Relaxed surfaces of GeTa2O6 (P-1)

Miller indices refer to the conventional cell with roughly a = 8.7 Å, b = 4.8 Å, c = 5.5 Å, alpha = 90.0°, beta = 91.0°, gamma = 106.2°. A slab's termination, or an adsorbate's site, needn't be the most stable one. Unless it was free, the lattice is the bulk crystal's, which may come from another functional.

A (100) slab (4 Ge, 24 O and 8 Ta atoms), relaxed in r2SCAN:
36
Lattice="4.8604 0 0 0.007 5.5401 0 0 0 31.6019" pbc="T T F"
Ge 1.184 1.805 7.834
O 0.392 3.338 8.553
O 4.736 0.753 8.651
O 2.442 2.202 9.584
O 2.354 5.069 9.691
Ta 3.694 0.875 10.168
Ta 1.176 3.716 10.194
O 4.603 4.752 11.048
O 0.217 1.991 11.104
O 2.187 3.504 12.047
O 2.681 0.769 12.112
Ta 1.197 1.812 12.943
Ta 3.587 4.6 12.979
O 0.146 0.362 13.418
O 4.693 3.162 13.426
O 2.711 4.84 14.599
O 1.989 2.198 14.662
Ge 1.443 3.947 15.695
Ge 3.325 1.47 15.907
O 2.779 3.219 16.94
O 2.057 0.578 17.003
O 0.075 2.256 18.176
O 4.622 5.055 18.184
Ta 1.181 0.818 18.623
Ta 3.571 3.606 18.659
O 2.087 4.649 19.49
O 2.581 1.913 19.554
O 4.55 3.427 20.498
O 0.165 0.666 20.554
Ta 3.592 1.701 21.408
Ta 1.074 4.543 21.434
O 2.413 0.349 21.911
O 2.326 3.216 22.018
O 4.376 2.079 23.049
O 0.032 4.665 22.951
Ge 3.584 3.613 23.768

A (01-1) slab (6 Ge, 36 O and 12 Ta atoms), relaxed in r2SCAN with the first 22 atoms held:
54
Lattice="7.3746 0 0 -1.6829 8.631 0 0 0 27.3953" pbc="T T F"
O 3.559 5.144 11.339
O -1.216 6.355 11.712
O 0.1 8.594 12.115
O 4.382 1.174 12.487
O 5.593 3.574 12.618
Ta 6.297 1.541 12.831
Ta 2.596 1.564 12.797
O 1.204 4.822 12.807
O 4.96 8.388 13.28
Ge -0.914 7.234 13.43
O 0.675 2.291 13.451
O 3.099 3.255 13.944
Ge 3.006 6.944 13.965
O 4.506 5.789 14.116
O 2.57 0.725 14.588
Ta 1.179 3.982 14.598
Ta 4.852 4.006 14.564
O 5.556 1.973 14.777
O -0.607 4.373 14.908
O 1.992 5.584 15.28
O 3.308 7.823 15.684
O 0.215 0.403 16.056
O 3.521 2.176 7.466
Ge 4.114 0.384 7.771
O 5.763 1.117 8.341
O 0.965 2.226 8.695
Ta 2.854 2.627 9.128
O 2.305 4.432 9.171
Ta 6.621 2.341 9.392
O 3.212 0.69 9.583
O 4.868 3.378 9.689
Ge 0.13 8.053 10.188
O -0.227 4.199 10.288
O 1.34 6.697 10.559
Ta 1.638 4.938 10.937
O 6.76 1.438 11.008
O 2.303 2.722 11.215
Ta 5.369 4.759 11.173
Ta 5.78 0.788 16.222
O 1.471 2.824 16.181
O 4.389 4.109 16.387
Ta 2.136 0.609 16.458
O 0.752 7.481 16.836
O 4.001 1.348 17.107
Ge 1.962 6.125 17.208
O 6.281 2.169 17.706
O 0.562 4.857 17.813
Ta 4.528 3.206 18.003
O 1.47 1.115 18.224
Ta 0.921 2.92 18.268
O 2.81 3.32 18.7
O 5.386 4.429 19.055
Ge -0.339 5.162 19.624
O 0.253 3.371 19.929

A (-111) slab (6 Ge, 36 O and 12 Ta atoms), relaxed in r2SCAN with the first 22 atoms held:
54
Lattice="7.3653 0 0 -1.6146 8.6159 0 0 0 27.4262" pbc="T T F"
O 0.071 3.075 11.331
O 4.869 1.928 11.817
O 1.841 8.174 12.03
O -0.726 7.026 12.515
O 5.417 4.662 12.625
O 2.437 3.378 12.817
Ta 4.725 6.639 12.826
Ta 1.078 6.651 12.805
O 4.505 8.485 13.31
Ge 4.677 1.166 13.546
O 2.97 5.936 13.463
Ge 0.445 1.061 13.881
O 0.537 4.907 13.964
O 6.368 2.358 14.116
Ta 2.429 4.193 14.621
Ta 6.148 4.205 14.6
O 1.071 7.466 14.609
O 5.456 6.182 14.801
O 4.234 3.818 14.911
O 1.667 2.67 15.397
O 0.253 0.3 15.609
O 3.437 7.769 16.095
O 0.122 6.021 7.459
Ge -0.444 7.822 7.75
O 5.254 7.117 8.334
O 2.684 5.992 8.688
Ta 0.794 5.58 9.123
O 1.342 3.78 9.165
Ta 4.4 5.896 9.383
O 0.448 7.528 9.555
O 6.145 4.859 9.682
Ge 3.469 0.149 10.183
O 3.869 4.027 10.288
O 2.293 1.531 10.569
Ta 2 3.289 10.95
O 4.268 6.788 11.016
Ta 5.639 3.488 11.17
O 1.33 5.462 11.216
O 2.177 5.382 16.21
Ta 5.234 7.356 16.256
O -0.76 4.055 16.411
Ta 1.508 7.555 16.477
O 2.83 0.697 16.857
O -0.361 6.817 17.138
Ge 1.653 2.079 17.243
O 4.728 5.984 17.744
O 3.06 3.316 17.872
Ta -0.892 4.948 18.043
Ta 2.714 5.264 18.303
O 2.166 7.064 18.261
O 0.823 4.852 18.738
O 5.619 3.727 19.093
Ge 3.951 3.022 19.677
O 3.386 4.823 19.967

A (001) slab (4 Ge, 24 O and 8 Ta atoms), relaxed in r2SCAN:
36
Lattice="4.8604 0 0 -2.3804 8.4365 0 0 0 25.2602" pbc="T T F"
O -1.583 6.808 7.297
O 2.898 3.383 7.511
O 0.399 4.188 7.662
Ge 2.226 8.288 7.874
O 0.908 1.223 8.249
Ta -1.101 5.215 8.161
Ta 1.542 2.982 8.669
O 2.305 4.869 9.341
O -0.11 6.067 9.517
O 2.706 2.37 10.159
O 0.315 3.64 10.506
O 2.163 7.361 10.497
Ta 1.274 5.747 10.845
Ge -1.395 8.328 11.484
Ta 3.722 2.948 11.606
O 2.732 4.768 11.891
O 4.491 1.212 12.121
O 0.212 6.141 12.317
O 2.289 2.416 12.943
O -1.99 7.345 13.14
O -0.231 3.789 13.37
Ta -1.221 5.61 13.655
Ge 3.896 0.229 13.777
Ta 1.227 2.81 14.415
O 0.338 1.196 14.763
O 2.186 4.917 14.754
O -0.205 6.187 15.101
O 2.611 2.49 15.743
O 0.196 3.688 15.919
Ta 0.959 5.576 16.591
O 1.593 7.334 17.011
Ta 3.602 3.343 17.099
Ge 0.275 0.269 17.386
O 2.102 4.37 17.598
O -0.397 5.174 17.749
O 4.084 1.75 17.964

A (1-10) slab (6 Ge, 36 O and 12 Ta atoms), relaxed in r2SCAN:
54
Lattice="5.5401 0 0 -0.0644 8.7933 0 0 0 30.7002" pbc="T T F"
Ge 4.706 7.546 7.624
O 4.696 5.718 7.861
O 4.461 2.423 8.863
O 3.669 8.345 8.881
Ta 4.56 4.27 9.112
O 2.038 2.133 9.828
O 2.981 4.676 9.868
Ta 3.647 0.994 10.151
O 0.357 4.459 10.357
O 5.208 0.467 11.075
Ta 1.876 3.492 11.148
O 2.454 0.17 11.46
O 3.675 2.676 11.693
Ge 3.826 6.182 12.127
O 0.844 2.45 12.37
O 2.243 5.02 12.409
Ta 0.922 0.278 12.578
O 0.612 7.275 12.887
O 4.979 4.831 13.101
Ta 4.605 2.963 13.459
O 4.73 0.885 13.704
O 3.359 7.086 13.699
Ge 1.106 5.706 13.867
O 1.944 0.695 14.288
O 3.084 3.101 14.488
O 0.323 2.989 14.937
Ta 3.601 8.46 14.902
Ta 1.841 2.273 15.798
O 5.119 7.744 15.763
O 2.358 7.632 16.212
O 3.563 1.244 16.412
Ge 4.336 5.027 16.833
O 0.777 1.055 16.996
O 2.083 3.647 17.001
Ta 0.837 7.77 17.241
O 0.463 5.902 17.599
O 4.831 3.458 17.813
Ta 4.584 1.662 18.122
O 3.199 5.712 18.291
O 4.598 8.283 18.33
Ge 1.616 4.551 18.574
O 1.767 8.056 19.007
O 3.052 1.769 19.241
O 0.298 1.472 19.626
Ta 3.566 7.241 19.552
O 5.085 6.274 20.344
Ta 1.86 0.945 20.549
O 2.461 6.057 20.832
O 3.404 8.599 20.872
Ta 0.882 6.463 21.589
O 1.773 2.387 21.819
O 0.981 8.31 21.837
O 0.746 5.015 22.839
Ge 0.736 3.187 23.076

A (010) slab (10 Ge, 60 O and 20 Ta atoms), relaxed in r2SCAN:
90
Lattice="5.5401 0 0 -0.0644 8.7933 0 0 0 40.0263" pbc="T T F"
Ge 4.713 7.519 7.617
O 4.699 5.69 7.849
O 4.465 2.396 8.854
O 3.676 8.316 8.876
Ta 4.563 4.243 9.1
O 2.044 2.107 9.821
O 2.987 4.651 9.86
Ta 3.653 0.964 10.147
O 0.361 4.435 10.344
O 5.212 0.442 11.072
Ta 1.878 3.468 11.135
O 2.459 0.144 11.453
O 3.68 2.651 11.683
Ge 3.831 6.157 12.123
O 0.85 2.425 12.36
O 2.247 4.995 12.401
Ta 0.931 0.254 12.581
O 0.622 7.25 12.888
O 4.988 4.802 13.085
Ta 4.609 2.933 13.44
O 4.738 0.859 13.703
O 3.378 7.048 13.706
Ge 1.111 5.677 13.86
O 1.957 0.677 14.277
O 3.093 3.098 14.476
O 0.33 2.981 14.922
Ta 3.608 8.425 14.91
Ta 1.848 2.28 15.782
O 5.118 7.737 15.811
O 2.354 7.617 16.218
O 3.57 1.232 16.364
Ge 4.368 5.029 16.826
O 0.801 1.044 16.969
O 2.094 3.647 17.001
Ta 0.856 7.772 17.288
O 0.496 5.896 17.641
O 4.854 3.451 17.735
Ta 4.584 1.644 18.042
O 3.262 5.695 18.351
O 4.637 8.299 18.402
Ge 1.603 4.529 18.599
O 1.861 8.138 18.996
O 3.095 1.738 19.162
O 0.321 1.63 19.564
Ta 3.661 7.105 19.635
Ta 1.793 0.886 20.391
O 5.134 6.361 20.462
O 2.359 6.253 20.864
O 3.529 8.647 21.03
Ge 3.851 3.462 21.428
O 0.753 8.485 21.624
O 2.193 2.297 21.675
Ta 0.87 6.347 21.985
O 0.6 4.54 22.291
O 4.958 2.095 22.386
Ta 4.599 0.219 22.738
O 3.36 4.345 23.025
O 4.654 6.947 23.057
Ge 1.086 2.962 23.2
O 1.884 6.759 23.662
O 3.1 0.374 23.808
O 0.337 0.254 24.216
Ta 3.607 5.711 24.245
O 5.124 5.011 25.104
Ta 1.782 8.359 25.116
O 2.362 4.893 25.55
O 3.498 7.315 25.749
Ge 4.344 2.315 26.167
O 2.077 0.943 26.32
O 0.716 7.132 26.323
Ta 0.845 5.058 26.586
O 0.466 3.189 26.942
O 4.833 0.742 27.139
Ta 4.523 7.738 27.445
O 3.207 2.996 27.626
O 4.604 5.566 27.666
Ge 1.623 1.834 27.904
O 1.775 5.34 28.343
O 2.996 7.848 28.573
Ta 3.577 4.523 28.891
O 0.242 7.549 28.954
O 5.093 3.556 29.683
Ta 1.801 7.028 29.879
O 2.467 3.34 30.166
O 3.411 5.884 30.205
Ta 0.891 3.748 30.926
O 0.99 5.596 31.172
O 1.713 8.468 31.15
O 0.755 2.302 32.178
Ge 0.742 0.472 32.409

A (012) slab (10 Ge, 60 O and 20 Ta atoms), relaxed in r2SCAN:
90
Lattice="8.7935 0 0 -2.7009 10.8515 0 0 0 26.8717" pbc="T T F"
Ge 6.902 3.789 7.081
O -0.159 3.278 7.522
O 5.924 2.332 7.589
O 0.465 10.847 7.573
O 2.956 2.603 7.869
O -1.873 9.169 8.081
Ta 4.421 1.301 8.186
Ge 6.112 7.455 8.332
O 2.85 10.478 8.445
O 0.022 6.148 8.49
O 1.039 0.992 8.716
Ta 1.219 2.827 8.679
O 4.491 5.405 8.715
Ta -0.683 10.186 8.967
O 4.569 8.267 9.132
O 0.8 8.854 9.383
Ta 2.869 8.934 9.507
O 2.086 4.194 9.867
O 4.05 1.236 9.979
Ta 0.234 6.927 10.026
O 2.339 6.963 10.014
O -1.656 7.544 10.177
Ta 3.672 5.418 10.25
O 0.1 2.731 10.42
Ge 7.817 1.021 10.826
O -0.992 10.486 10.894
O 4.498 3.754 10.957
O 0.091 5.453 11.232
O 3.033 9.565 11.212
O 4.998 6.308 11.458
Ge 5.892 8.023 11.594
O 6.289 1.708 11.688
Ta 1.104 3.905 11.737
Ta 4.46 2.085 11.755
O 2.325 2.236 11.94
O 0.724 8.169 12.241
O 2.532 5.055 12.382
O 3.852 0.194 12.588
O -0.141 0.834 12.608
Ta 1.762 0.367 12.674
Ge 6.064 5.225 12.739
O 6.967 6.993 12.962
Ta 2.209 9.372 13.035
O 0.11 3.612 13.288
O 3.1 7.645 13.318
O 4.49 2.753 13.584
O -1.2 9.571 13.554
Ta -0.31 7.844 13.837
O 3.726 10.223 13.91
Ge 7.33 1.139 14.132
Ta 2.838 5.997 14.197
O 4.741 5.531 14.264
O 0.748 6.17 14.284
O 2.068 1.309 14.489
O 1.175 9.047 14.631
O 2.275 4.129 14.932
Ta 3.496 2.46 15.134
Ta 0.14 4.28 15.117
O 7.105 4.656 15.184
Ge 4.8 9.192 15.278
O 8.396 0.056 15.414
O 4.509 0.911 15.64
O -1.133 7.651 15.66
O 0.102 2.61 15.914
Ge 5.577 5.343 16.046
O 2.891 6.73 15.978
O 4.5 3.633 16.451
Ta 0.928 0.947 16.621
O 3.556 9.672 16.695
Ta 1.665 10.289 16.846
O 0.55 5.129 16.892
O -0.44 10.253 16.858
O 2.514 2.17 17.005
Ta -0.97 8.282 17.365
O 1.099 8.362 17.488
O 6.124 8.949 17.74
Ta 2.582 7.03 17.905
O 0.109 0.959 18.157
Ta 3.381 3.538 18.192
O 3.561 5.372 18.156
O 4.578 0.217 18.382
O -0.951 6.737 18.426
Ge 4.581 9.761 18.539
Ta 0.179 5.063 18.686
O 3.772 8.047 18.791
O 1.644 3.762 19.003
O 4.759 3.086 19.349
O 7.47 4.033 19.283
O 1.434 6.369 19.299
Ge 6.492 2.576 19.791

A (011) slab (6 Ge, 36 O and 12 Ta atoms), relaxed in r2SCAN:
54
Lattice="7.3746 0 0 1.5251 8.6322 0 0 0 25.8587" pbc="T T F"
O 3.584 2.531 7.219
Ge 7.267 8.559 7.771
O 2.378 4.991 8.166
O 8.647 7.655 8.547
O 1.062 2.754 8.662
Ta 3.028 3.272 8.674
O 5.854 1.575 8.94
O 4.95 4.259 9.079
O 7.221 5.242 9.245
Ta 6.771 3.235 9.256
O 6.105 7.836 9.316
Ta 1.773 6.175 9.583
O 3.668 6.673 9.718
Ta 5.426 6.103 9.785
O 3.297 1.764 10.075
Ge 4.838 0.824 10.608
O 2.317 4.478 10.748
Ge 1.694 1.02 11.089
O 6.808 3.086 11.084
O 8.563 6.891 11.279
O 5.617 5.798 11.613
O 4.535 8.449 11.919
O 1.916 2.26 12.474
O 4.452 3.555 12.457
Ta 2.598 3.983 12.609
Ta 6.329 3.888 12.795
O 8 4.858 12.934
O 3.149 6.095 12.924
Ta 4.82 7.064 13.064
Ta 8.551 6.969 13.25
O 0.333 0.06 13.384
O 6.697 7.398 13.402
O 6.614 2.504 13.94
O 5.532 5.155 14.246
O 2.586 4.062 14.58
Ge 0.556 1.3 14.77
O 4.341 7.867 14.774
O 1.457 6.475 15.111
Ge 4.786 1.497 15.251
O 6.327 0.557 15.784
O 7.481 4.28 16.141
Ta 5.723 4.85 16.074
Ta 2.002 4.778 16.275
O 5.044 3.117 16.542
O 3.928 5.711 16.614
Ta 4.378 7.717 16.602
O 6.199 6.694 16.779
O 3.77 0.746 16.918
Ta 8.121 7.681 17.184
O 2.712 8.199 17.197
O 2.502 3.298 17.312
O 1.396 5.962 17.693
Ge 3.882 2.394 18.088
O 7.565 8.422 18.639

A (1-11) slab (10 Ge, 60 O and 20 Ta atoms), relaxed in r2SCAN:
90
Lattice="7.3746 0 0 1.5251 8.6322 0 0 0 32.9956" pbc="T T F"
O 3.598 2.448 7.286
Ge 7.199 8.6 7.808
O 2.395 4.958 8.144
O 8.638 7.651 8.484
O 1.078 2.739 8.702
Ta 3.033 3.235 8.713
O 5.873 1.555 8.988
O 4.948 4.239 9.104
O 7.222 5.25 9.215
Ta 6.772 3.226 9.286
O 6.121 7.845 9.382
Ta 1.768 6.179 9.492
O 3.663 6.657 9.686
Ta 5.428 6.093 9.8
O 3.308 1.758 10.157
Ge 4.841 0.787 10.711
O 2.326 4.436 10.719
Ge 1.738 0.935 11.116
O 6.822 3.151 11.098
O 1.233 6.892 11.231
O 5.627 5.772 11.605
O 4.573 8.399 11.947
O 4.458 3.522 12.441
Ta 2.653 4.015 12.542
O 1.868 2.233 12.593
Ta 6.34 3.98 12.845
O 8.059 4.889 12.922
O 3.155 6.03 12.939
Ta 4.864 7.034 13.192
Ta 8.594 6.971 13.162
O 0.459 0.027 13.275
O 6.767 7.413 13.327
O 6.729 2.507 13.834
O 5.568 5.191 14.234
Ge 0.966 1.507 14.321
O 2.579 4.004 14.557
O 4.417 7.815 14.81
Ge 4.713 1.481 15.053
O 1.42 6.527 15.169
O 6.163 0.508 15.691
O 7.568 4.289 16.047
O 4.998 3.038 16.22
Ta 2.107 4.796 16.175
Ta 5.797 4.781 16.215
O 3.902 5.727 16.448
O 6.289 6.773 16.548
O 3.668 0.83 16.776
Ta 4.394 7.718 16.78
Ta 8.084 7.704 16.821
O 2.622 8.211 16.948
O 2.503 3.359 17.305
O 1.396 5.973 17.827
Ge 3.952 2.387 17.942
O 5.774 4.685 18.186
O 7.611 8.496 18.438
Ge 7.699 2.361 18.675
O 4.622 7.309 18.762
O 1.937 1.36 19.161
O 0.832 3.841 19.72
O 3.424 5.087 19.669
Ta 1.596 5.529 19.833
Ta 5.327 5.466 19.803
O 7.035 6.47 20.057
O 2.132 7.611 20.074
Ta 3.85 8.52 20.151
O 6.797 1.634 20.403
Ta 7.537 8.484 20.453
O 4.207 0.345 20.554
O 5.617 4.101 21.048
O 4.564 6.728 21.391
O 1.583 5.608 21.764
O 1.844 0.717 21.897
Ge 6.928 2.933 21.88
Ge 3.825 3.081 22.285
O 7.865 8.063 22.276
O 5.358 2.11 22.839
Ta 4.763 6.407 23.195
O 6.527 5.843 23.309
Ta 8.423 6.321 23.504
O 4.069 4.655 23.613
Ta 1.893 0.641 23.71
O 2.968 7.25 23.781
O 5.242 8.261 23.891
O 2.793 2.312 24.008
Ta 5.632 0.632 24.282
O 0.213 1.129 24.294
O 1.553 4.849 24.512
O 7.796 7.542 24.851
Ge 2.991 3.9 25.188
O 5.068 1.419 25.71

A (1-20) slab (10 Ge, 60 O and 20 Ta atoms), relaxed in r2SCAN:
90
Lattice="5.5401 0 0 -0.1226 16.8729 0 0 0 28.889" pbc="T T F"
Ge 3.599 8.226 7.55
O 4.525 7.038 8.545
O 2.486 2.671 8.563
O 0.247 4.405 8.596
O 3.634 9.702 8.593
O 2.444 12.378 8.585
O 0.138 14.051 8.564
Ta 1.554 13.843 9.547
Ge 4.375 0.061 9.616
Ta 1.092 2.944 9.559
Ta 4.725 5.552 9.726
Ta 3.464 11.224 9.717
O 2.079 15.622 10.021
O 0.511 1.13 10.061
O 3.031 5.869 10.534
O 5.178 10.926 10.528
O 4.592 3.684 10.628
O 3.584 13.086 10.65
O 3.33 1.102 11.001
O 0.381 6.121 10.995
O 2.279 10.672 11.008
O 4.785 15.701 11.017
O 1.888 3.601 11.172
O 0.754 13.195 11.19
Ge 1.473 16.835 11.328
Ta 4.518 14.115 11.933
Ta 3.671 2.714 11.983
Ta 1.925 5.56 12.097
Ta 0.733 11.26 12.069
Ge 4.316 8.459 12.313
O 2.134 7.234 12.854
O 0.474 9.544 12.857
O 5.156 2.273 13.014
O 3.528 4.701 12.967
O 4.666 12.049 12.974
O 3.038 14.502 13.03
O 2.383 2.303 13.427
O 0.255 14.474 13.439
O 0.768 4.706 13.514
O 1.883 12.086 13.516
O 4.866 7.211 13.584
O 3.251 9.541 13.604
Ge 1.603 8.487 14.172
Ta 0.874 2.756 14.435
Ta 1.745 13.971 14.392
Ta 4.626 5.581 14.454
Ta 3.632 11.238 14.497
Ge 3.774 16.722 14.717
O 0.634 1.125 15.305
O 2.127 15.668 15.285
O 4.732 3.63 15.375
O 5.122 10.735 15.45
O 3.495 13.123 15.373
O 3.118 6.034 15.462
O 1.972 3.636 15.922
O 0.344 6.064 15.875
O 2.339 10.707 15.859
O 0.712 13.16 15.915
O 3.366 1.102 16.035
O 4.904 15.665 16.032
Ge 1.061 16.75 16.576
Ta 3.576 2.777 16.792
Ta 4.645 13.95 16.82
Ta 1.829 5.622 16.906
Ta 0.86 11.094 16.956
Ge 3.905 8.374 17.561
O 3.613 4.735 17.717
O 4.623 12.014 17.699
O 5.119 2.215 17.894
O 2.171 7.234 17.888
O 0.592 9.508 17.872
O 3.099 14.538 17.881
O 1.794 12.123 18.239
O 0.908 4.653 18.261
O 2.469 2.468 18.355
O 0.2 14.283 18.361
O 4.989 7.206 18.828
O 3.299 9.588 18.868
Ta 0.775 2.785 19.163
Ta 1.914 13.986 19.172
Ta 4.408 5.392 19.33
Ge 1.125 8.275 19.273
Ta 3.823 11.367 19.342
O 0.975 1.298 20.344
O 5.254 3.931 20.293
O 3.014 5.666 20.326
O 5.24 11.158 20.325
O 2.934 12.831 20.304
O 1.743 15.507 20.296
Ge 1.901 0.11 21.339
